Relaxed surfaces of Hf6Zn6N (Fd-3m)

Miller indices refer to the conventional cell with roughly a = 11.9 Å. A slab's termination, or an adsorbate's site, needn't be the most stable one. Unless it was free, the lattice is the bulk crystal's, which may come from another functional.

A (110) slab (36 Hf, 6 N and 36 Zn atoms, net moment 5.9 μB), relaxed in r2SCAN with the first 26 atoms held:
78
Lattice="8.4159 0 0 0 11.9018 0 0 0 26.2519" pbc="T T F"
Zn 0 0 11.708
Zn 4.208 0 11.708
Hf 6.312 2.198 11.708
Zn 0.732 2.458 11.708
Zn 3.476 2.458 11.708
N 6.312 4.463 11.708
Hf 2.104 5.174 11.708
Hf 6.312 6.728 11.708
N 2.104 7.439 11.708
Zn 4.94 9.444 11.708
Zn 7.684 9.444 11.708
Hf 2.104 9.703 11.708
Zn 2.104 0.518 13.08
Zn 6.312 11.384 13.08
Hf 4.71 4.463 13.309
Hf 7.913 4.463 13.309
Hf 0.503 7.439 13.309
Hf 3.705 7.439 13.309
Zn 2.104 2.975 13.812
Zn 6.312 8.926 13.812
Hf 4.71 1.488 14.314
Hf 7.913 1.488 14.314
Hf 0.503 10.414 14.314
Hf 3.705 10.414 14.314
Zn 2.104 5.433 14.544
Zn 6.312 6.469 14.544
Hf 2.104 0.65 7.543
Zn 0.784 3.481 7.537
Zn 3.424 3.481 7.537
Zn 4.992 8.421 7.537
Zn 7.632 8.421 7.537
Hf 6.312 11.251 7.543
Hf 6.312 3.485 7.561
Zn 0 5.951 7.596
Zn 4.208 5.951 7.596
Hf 2.104 8.417 7.561
N 6.312 1.41 7.759
N 2.104 10.492 7.759
Zn 2.104 5.447 8.863
Zn 6.312 6.455 8.863
Hf 4.634 1.445 9.112
Hf 7.989 1.445 9.112
Hf 0.426 10.457 9.112
Hf 3.781 10.457 9.112
Zn 2.104 2.978 9.643
Zn 6.312 8.924 9.643
Hf 4.734 4.415 10.068
Hf 7.89 4.415 10.068
Hf 0.526 7.487 10.068
Hf 3.682 7.487 10.068
Zn 2.104 0.526 10.36
Zn 6.312 11.376 10.36
N 6.312 1.496 15.914
Zn 0.745 3.482 15.911
Zn 3.463 3.482 15.911
Hf 6.312 3.756 15.941
Zn 0 5.951 15.927
Zn 4.208 5.951 15.927
Hf 2.104 8.146 15.941
Zn 4.953 8.42 15.911
Zn 7.67 8.42 15.911
N 2.104 10.406 15.914
Hf 2.104 0.755 15.952
Hf 6.312 11.147 15.952
Zn 2.104 5.45 17.402
Zn 6.312 6.452 17.402
Hf 4.739 1.503 17.516
Hf 7.885 1.503 17.516
Hf 0.531 10.399 17.516
Hf 3.677 10.399 17.516
Zn 2.104 2.981 18.115
Zn 6.312 8.921 18.115
Hf 4.652 4.41 18.362
Hf 7.971 4.41 18.362
Hf 0.444 7.491 18.362
Hf 3.764 7.491 18.362
Zn 2.104 0.58 18.681
Zn 6.312 11.322 18.681
